Relaxed structures from a DFT study of a stack of Al2SiO5 on GaN(0001)

They can include metastable forms and reference structures, such as a clean host or a free molecule. Learned potentials proposed many of the starting structures, and made any amorphous part.

A periodic cell (Al30Ga75H4N75O76Si15), relaxed in r2SCAN:
275
Lattice="11.4785 0 0 -0.4415 11.47 0 0.5053 -0.5656 23.5528" pbc="T T T"
N 3.588 0.924 0.029
N 7.239 8.607 0.041
N 0.997 10.136 0.038
N 0.47 1.664 0.06
N 2.697 3.964 0.085
N 8.076 5.553 0.076
N 10.284 7.847 0.062
N 9.383 10.872 0.076
Ga 8.46 0.725 0.498
Ga 5.386 1.495 0.496
Ga 7.572 3.734 0.549
Ga 3.64 7.534 0.537
Ga 10.688 3.004 0.648
Ga 4.509 4.517 0.581
Ga 1.419 5.296 0.631
Ga 9.877 6.005 0.611
Ga 6.697 6.827 0.623
Ga 5.849 9.833 0.562
Ga 2.82 10.554 0.59
Ga 2.245 2.193 0.689
Ga 0.587 8.331 0.656
Ga 8.938 9.081 0.721
Ga -0.329 11.379 0.718
N 8.473 0.687 2.48
N 5.398 1.445 2.478
N 7.6 3.74 2.516
N 3.618 7.561 2.534
N 5.849 9.88 2.528
N 2.294 2.191 2.614
N 10.692 2.979 2.594
N 4.512 4.498 2.552
N 1.429 5.294 2.582
N 9.828 6.038 2.569
N 6.725 6.81 2.581
N 0.564 8.332 2.589
N 8.949 9.099 2.638
N 2.759 10.617 2.554
N -0.343 11.377 2.635
Ga 6.717 0.186 3.168
Ga 3.647 0.924 3.196
Ga 8.912 2.467 3.174
Ga 5.835 3.228 3.162
Ga 2.753 3.996 3.195
Ga 11.144 4.767 3.215
Ga 8.048 5.526 3.181
Ga 4.948 6.288 3.171
Ga 1.887 7.061 3.233
Ga 10.276 7.815 3.231
Ga 7.158 8.593 3.205
Ga 4.082 9.339 3.177
Ga 1.007 10.114 3.236
Ga 9.352 10.897 3.225
Ga 0.53 1.7 3.25
N 6.723 0.182 5.131
N 8.926 2.463 5.131
N 5.836 3.23 5.122
N 8.05 5.524 5.14
N 4.949 6.29 5.131
N 4.074 9.35 5.142
N 3.633 0.93 5.155
N 0.54 1.694 5.197
N 2.745 3.988 5.154
N 11.146 4.759 5.161
N 1.871 7.062 5.18
N 10.271 7.828 5.178
N 7.159 8.593 5.158
N 0.991 10.12 5.185
N 9.367 10.89 5.171
Ga 11.576 -0.091 5.831
Ga 8.485 0.689 5.794
Ga 5.394 1.454 5.777
Ga 2.314 2.208 5.812
Ga 10.689 2.977 5.788
Ga 7.6 3.736 5.766
Ga 4.513 4.509 5.771
Ga 1.435 5.271 5.796
Ga 9.82 6.036 5.778
Ga 6.711 6.799 5.767
Ga 3.646 7.567 5.796
Ga 0.559 8.341 5.828
Ga 8.927 9.098 5.795
Ga 5.832 9.866 5.788
Ga 2.758 10.618 5.82
N 8.498 0.686 7.744
N 5.383 1.461 7.726
N 10.698 2.976 7.739
N 7.602 3.732 7.721
N 4.504 4.511 7.725
N 1.437 5.274 7.744
N 9.833 6.038 7.721
N 6.705 6.797 7.719
N 3.646 7.563 7.743
N 8.932 9.093 7.75
N 5.827 9.868 7.743
N 11.568 -0.098 7.797
N 2.306 2.203 7.782
N 0.57 8.357 7.782
N 2.749 10.614 7.786
Ga 6.717 0.196 8.344
Ga 8.052 5.534 8.309
Ga 3.642 0.921 8.411
Ga 0.524 1.696 8.395
Ga 8.937 2.473 8.375
Ga 5.822 3.247 8.362
Ga 2.754 4.004 8.393
Ga 11.153 4.759 8.36
Ga 4.945 6.28 8.401
Ga 1.891 7.057 8.392
Ga 10.275 7.823 8.366
Ga 7.155 8.58 8.362
Ga 4.071 9.326 8.427
Ga 9.35 10.866 8.427
Ga 0.992 10.136 8.474
N 8.074 5.548 10.236
N 6.711 0.226 10.268
N 8.948 2.489 10.336
N 5.814 3.264 10.31
N 11.168 4.754 10.312
N 1.898 7.053 10.327
N 10.307 7.812 10.304
N 7.144 8.568 10.303
N 3.638 0.913 10.383
N 0.502 1.691 10.361
N 2.742 4.004 10.364
N 4.938 6.258 10.361
N 4.071 9.297 10.381
N 9.309 10.855 10.409
N 0.98 10.169 10.492
Ga 5.404 1.465 10.938
Ga 2.288 2.203 10.887
Ga 7.597 3.794 10.852
Ga 9.831 6.039 10.856
Ga 6.717 6.778 10.891
Ga 0.582 8.32 10.949
Ga 5.845 9.883 10.898
Ga 8.438 0.713 10.964
Ga 10.698 3.005 10.98
Ga 4.501 4.507 11.047
Ga 1.434 5.299 10.963
Ga 8.909 9.016 11.01
Ga 11.486 -0.066 11.052
Ga 3.641 7.523 11.117
Ga 2.817 10.589 11.119
H 9.017 8.65 12.489
O 6.011 10.351 12.607
O 2.233 2.091 12.75
O 7.57 3.833 12.701
O 9.791 5.677 12.704
O 6.837 6.409 12.678
O 8.347 1.087 12.834
O 5.454 1.817 12.798
O 0.96 8.18 12.761
O 11.087 0.373 12.907
O 11.099 3.158 12.887
O 4.16 4.164 12.918
O 1.186 5.454 12.866
O 3.57 7.078 12.897
O 3.307 10.431 12.886
Al 7.11 2.263 13.41
Al 0.615 1.779 13.517
Al 11.139 4.834 13.491
Al 8.188 5.432 13.506
Al 3.865 2.241 13.605
Al 2.152 6.66 13.794
Al 9.504 0.185 13.887
O 8.137 10.096 14.014
Si 6.449 10.083 14.096
Si 0.55 8.825 14.188
Al 6.348 7.047 14.283
O 1.331 10.212 14.442
Si 2.872 10.795 14.38
Si 4.277 4.766 14.451
O 10.492 8.89 14.479
O 3.461 0.894 14.646
O 8.125 7.039 14.619
O 5.937 8.655 14.626
O 5.561 5.601 14.85
O 8.751 4.481 14.88
Al 8.833 8.636 14.851
O 7.108 2.408 15.081
O 4.087 3.253 15.138
O 2.949 5.516 15.104
O 1.155 7.545 15.088
O 6.472 -0.274 15.158
O 0.786 1.731 15.191
O 11.192 5.249 15.268
O 9.726 0.757 15.467
O 3.551 10.278 15.844
Si 9.76 4.759 16.032
Al 0.096 6.759 16.438
O 8.625 9.237 16.424
Al 5.611 -0.368 16.649
Al 1.062 0.829 16.575
Si 6.671 2.445 16.576
O 5.304 1.527 16.841
Al 3.626 2.407 16.752
O 10.104 3.37 16.856
O 0.758 10.582 16.877
Al 9.491 1.376 17.011
O 1.772 3.519 16.97
Al 2.78 5.053 16.969
O 9.694 6.116 16.959
O 6.608 3.899 17.221
O 2.688 0.984 17.302
O 1.461 6.188 17.423
O 11.154 8.154 17.407
Al 2.655 10.642 17.393
O 7.773 1.611 17.524
Al 11.714 3.248 17.704
O 3.89 6.618 17.692
O 6.709 6.79 17.73
O 4.008 3.893 17.751
Si 8.143 9.708 17.835
O 6.53 10.137 17.757
O 11.309 1.396 17.883
Si 0.387 9.429 17.975
O 9.363 -0.273 18.235
Al 8.429 6.741 18.229
O 2.023 9.062 18.197
O 4.209 10.813 18.215
Si 5.32 6.906 18.522
Al 2.411 7.332 18.451
Al 5.562 4.087 18.595
O 8.438 8.451 18.829
O 11.314 4.109 19.161
Al 5.441 10.07 19.217
O 11.24 10.2 19.213
Al 10.747 0.156 19.255
O 8.821 5.312 19.273
O 4.964 8.311 19.278
Al 7.539 1.727 19.383
O 9.163 2.544 19.439
O 5.383 5.591 19.55
O 6.199 2.818 19.637
Si 9.756 4.091 19.66
O 7.091 0.079 19.962
O 2.067 6.961 20.054
O 10.681 0.902 20.907
O 5.351 10.026 21.083
O 1.746 -0.372 21.3
O 7.666 1.972 21.341
O 1.416 2.565 21.305
O 10.118 3.812 21.29
O 2.329 4.724 21.307
O 9.389 7.301 21.297
O 6.357 7.495 21.343
O 8.043 9.857 21.342
O 4.61 2.608 21.414
O 2.93 9.044 21.359
Al 9.435 2.141 21.541
Si 6.241 2.932 21.512
O 6.699 4.475 21.498
Al 5.672 5.873 21.503
O 0.279 6.02 21.468
Si 2.424 6.352 21.495
O 4.055 6.679 21.502
Al 4.61 8.436 21.525
O 0.234 8.646 21.45
Si 6.756 10.803 21.478
Al 0.46 4.23 21.568
Al 7.932 8.139 21.692
Al 0.831 0.989 21.758
Al 3.05 3.202 21.792
Si 1.521 9.591 21.814
Si 10.874 7.314 21.857
H 4.044 0.359 22.561
H 8.544 5 22.608
H 9.893 10.229 22.61
N 7.18 -0.341 23.253
N 9.468 1.933 23.434
N 6.316 2.691 23.418
N 2.316 6.522 23.369
N 11.694 4.168 23.512
N 5.476 5.716 23.528
N 4.631 8.737 23.493

A periodic cell (Al30Ga75H4N75O76Si15), relaxed in HSE06:
275
Lattice="11.4785 0 0 -0.4415 11.47 0 0.5053 -0.5656 23.5528" pbc="T T T"
N 3.585 0.926 0.039
N 0.466 1.664 0.068
N 2.694 3.964 0.099
N 8.073 5.552 0.085
N 10.281 7.847 0.076
N 7.235 8.603 0.057
N 0.993 10.137 0.052
N 9.378 10.872 0.085
Ga 8.457 0.727 0.498
Ga 5.383 1.495 0.499
Ga 7.571 3.732 0.55
Ga 3.635 7.536 0.541
Ga 4.507 4.515 0.587
Ga 1.418 5.299 0.638
Ga 9.871 6.007 0.622
Ga 6.692 6.823 0.632
Ga 5.847 9.833 0.567
Ga 2.816 10.558 0.599
Ga 2.241 2.193 0.697
Ga 10.683 3.004 0.651
Ga 0.585 8.333 0.665
Ga 8.934 9.082 0.73
Ga -0.335 11.381 0.724
N 8.469 0.689 2.482
N 5.396 1.446 2.481
N 7.597 3.74 2.518
N 3.615 7.562 2.538
N 5.846 9.881 2.532
N 2.291 2.192 2.621
N 10.688 2.98 2.596
N 4.51 4.498 2.557
N 1.426 5.296 2.588
N 9.824 6.04 2.578
N 6.721 6.809 2.588
N 0.561 8.333 2.596
N 8.945 9.1 2.645
N 2.756 10.618 2.561
N -0.347 11.379 2.64
Ga 6.714 0.188 3.17
Ga 3.644 0.925 3.199
Ga 8.909 2.468 3.176
Ga 5.833 3.228 3.164
Ga 2.75 3.998 3.198
Ga 11.142 4.767 3.217
Ga 8.044 5.525 3.185
Ga 4.944 6.288 3.174
Ga 1.884 7.063 3.237
Ga 10.273 7.817 3.236
Ga 7.154 8.593 3.208
Ga 4.079 9.34 3.179
Ga 1.003 10.116 3.24
Ga 9.348 10.899 3.227
Ga 0.527 1.701 3.253
N 6.72 0.183 5.132
N 8.923 2.464 5.132
N 5.833 3.23 5.123
N 8.047 5.525 5.143
N 4.946 6.291 5.133
N 4.071 9.352 5.144
N 3.632 0.931 5.157
N 0.537 1.696 5.198
N 2.743 3.989 5.156
N 11.143 4.76 5.162
N 1.869 7.063 5.182
N 10.268 7.83 5.181
N 7.156 8.594 5.16
N 0.988 10.122 5.187
N 9.364 10.892 5.173
Ga 11.573 -0.089 5.83
Ga 8.482 0.691 5.794
Ga 5.392 1.456 5.778
Ga 2.311 2.209 5.81
Ga 10.686 2.978 5.787
Ga 7.597 3.737 5.765
Ga 4.51 4.51 5.771
Ga 1.432 5.272 5.794
Ga 9.817 6.037 5.776
Ga 6.707 6.8 5.767
Ga 3.644 7.568 5.796
Ga 0.556 8.343 5.827
Ga 8.924 9.1 5.795
Ga 5.829 9.868 5.788
Ga 2.756 10.619 5.819
N 8.494 0.689 7.743
N 5.381 1.462 7.726
N 10.695 2.977 7.737
N 7.599 3.733 7.719
N 4.502 4.512 7.724
N 1.435 5.275 7.741
N 9.83 6.039 7.719
N 6.703 6.798 7.718
N 3.644 7.564 7.741
N 8.928 9.095 7.748
N 5.824 9.87 7.742
N 11.565 -0.095 7.794
N 2.304 2.204 7.78
N 0.567 8.358 7.779
N 2.747 10.616 7.784
Ga 6.714 0.197 8.343
Ga 8.05 5.534 8.304
Ga 3.64 0.923 8.407
Ga 0.522 1.698 8.39
Ga 8.934 2.475 8.372
Ga 5.821 3.248 8.36
Ga 2.752 4.005 8.389
Ga 11.151 4.76 8.354
Ga 4.943 6.281 8.397
Ga 1.888 7.058 8.385
Ga 10.272 7.825 8.36
Ga 7.152 8.581 8.358
Ga 4.068 9.328 8.425
Ga 9.347 10.869 8.421
Ga 0.989 10.139 8.469
N 8.072 5.546 10.23
N 6.709 0.228 10.267
N 8.948 2.492 10.332
N 5.813 3.266 10.307
N 11.166 4.755 10.304
N 1.893 7.054 10.318
N 10.306 7.812 10.296
N 7.14 8.569 10.297
N 3.638 0.917 10.377
N 0.503 1.694 10.354
N 2.738 4.005 10.358
N 4.937 6.258 10.356
N 4.068 9.299 10.378
N 9.307 10.86 10.401
N 0.976 10.172 10.483
Ga 9.829 6.039 10.846
Ga 5.402 1.469 10.936
Ga 2.286 2.205 10.883
Ga 7.597 3.794 10.851
Ga 6.717 6.777 10.883
Ga 0.58 8.323 10.939
Ga 5.842 9.884 10.895
Ga 11.484 -0.061 11.042
Ga 8.437 0.717 10.958
Ga 10.7 3.007 10.973
Ga 4.497 4.507 11.039
Ga 1.43 5.301 10.954
Ga 8.907 9.019 10.994
Ga 3.635 7.521 11.105
Ga 2.813 10.593 11.108
H 9.02 8.656 12.48
O 6.006 10.341 12.607
O 2.233 2.092 12.745
O 7.572 3.83 12.699
O 9.792 5.671 12.69
O 6.848 6.407 12.669
O 0.956 8.186 12.749
O 8.342 1.089 12.827
O 5.454 1.824 12.796
O 11.083 0.382 12.895
O 11.106 3.161 12.878
O 4.156 4.162 12.912
O 1.179 5.456 12.855
O 3.558 7.072 12.882
O 3.291 10.457 12.878
Al 7.11 2.266 13.414
Al 0.614 1.781 13.511
Al 11.136 4.835 13.484
Al 8.196 5.431 13.497
Al 3.864 2.242 13.6
Al 2.151 6.65 13.785
Al 9.502 0.191 13.877
O 8.143 10.097 13.999
Si 6.458 10.078 14.09
Si 0.553 8.817 14.179
Al 6.361 7.042 14.271
Si 4.279 4.766 14.441
O 1.338 10.196 14.447
Si 2.868 10.803 14.376
O 10.496 8.882 14.47
O 3.453 0.901 14.646
O 8.133 7.037 14.606
O 5.955 8.647 14.615
O 5.56 5.604 14.829
Al 8.836 8.637 14.838
O 8.767 4.486 14.87
O 7.118 2.404 15.086
O 4.096 3.253 15.131
O 2.953 5.51 15.097
O 1.156 7.535 15.07
O 6.486 -0.289 15.161
O 0.782 1.718 15.184
O 11.197 5.252 15.26
O 9.719 0.76 15.456
O 3.559 10.288 15.833
Si 9.771 4.762 16.025
Al 0.107 6.76 16.429
O 8.616 9.239 16.407
Al 5.62 -0.375 16.644
Al 1.084 0.841 16.574
Si 6.684 2.438 16.582
Al 3.649 2.4 16.739
O 5.321 1.517 16.838
O 10.108 3.376 16.849
O 0.785 10.595 16.883
Al 9.496 1.354 17.006
O 1.768 3.515 16.962
Al 2.779 5.041 16.962
O 9.703 6.115 16.954
O 6.602 3.885 17.231
O 2.707 0.99 17.302
O 1.471 6.187 17.415
O 11.175 8.164 17.385
Al 2.667 10.643 17.383
O 7.788 1.615 17.537
Al 11.71 3.247 17.69
O 4.006 3.882 17.744
O 3.896 6.607 17.699
O 6.715 6.771 17.753
Si 8.153 9.7 17.825
O 6.543 10.134 17.768
O 11.31 1.394 17.873
Si 0.407 9.431 17.966
O 9.379 -0.283 18.224
Al 8.439 6.731 18.228
O 2.036 9.057 18.186
O 4.222 10.8 18.204
Si 5.321 6.892 18.532
Al 2.419 7.324 18.451
Al 5.554 4.078 18.601
O 8.458 8.442 18.808
O 11.319 4.099 19.149
Al 10.759 0.153 19.247
Al 5.447 10.054 19.214
O 11.256 10.202 19.201
O 8.843 5.312 19.273
O 4.971 8.3 19.276
Al 7.54 1.731 19.399
O 9.166 2.546 19.464
O 6.195 2.815 19.648
O 5.371 5.579 19.558
Si 9.773 4.09 19.66
O 7.102 0.08 19.98
O 2.07 6.959 20.054
O 10.69 0.903 20.899
O 5.349 10.018 21.076
O 1.742 -0.374 21.317
O 7.664 1.985 21.349
O 1.419 2.57 21.326
O 10.138 3.817 21.289
O 2.323 4.728 21.326
O 9.391 7.302 21.318
O 4.608 2.623 21.425
O 6.348 7.491 21.36
O 2.923 9.039 21.378
O 8.032 9.839 21.353
Al 9.439 2.147 21.53
Si 6.239 2.938 21.52
O 6.689 4.48 21.509
Al 5.659 5.873 21.518
O 0.299 6.033 21.489
Si 2.407 6.358 21.504
O 4.044 6.68 21.514
Al 4.604 8.435 21.541
O 0.231 8.649 21.468
Si 6.753 10.791 21.482
Al 0.467 4.235 21.597
Al 7.926 8.127 21.713
Al 0.831 0.992 21.765
Al 3.05 3.209 21.807
Si 1.518 9.592 21.831
Si 10.876 7.318 21.875
H 4.037 0.362 22.574
H 8.539 5.001 22.62
H 9.888 10.225 22.621
N 7.176 -0.344 23.254
N 9.467 1.933 23.43
N 6.314 2.691 23.424
N 2.313 6.525 23.38
N 11.69 4.173 23.529
N 5.471 5.716 23.54
N 4.628 8.741 23.504
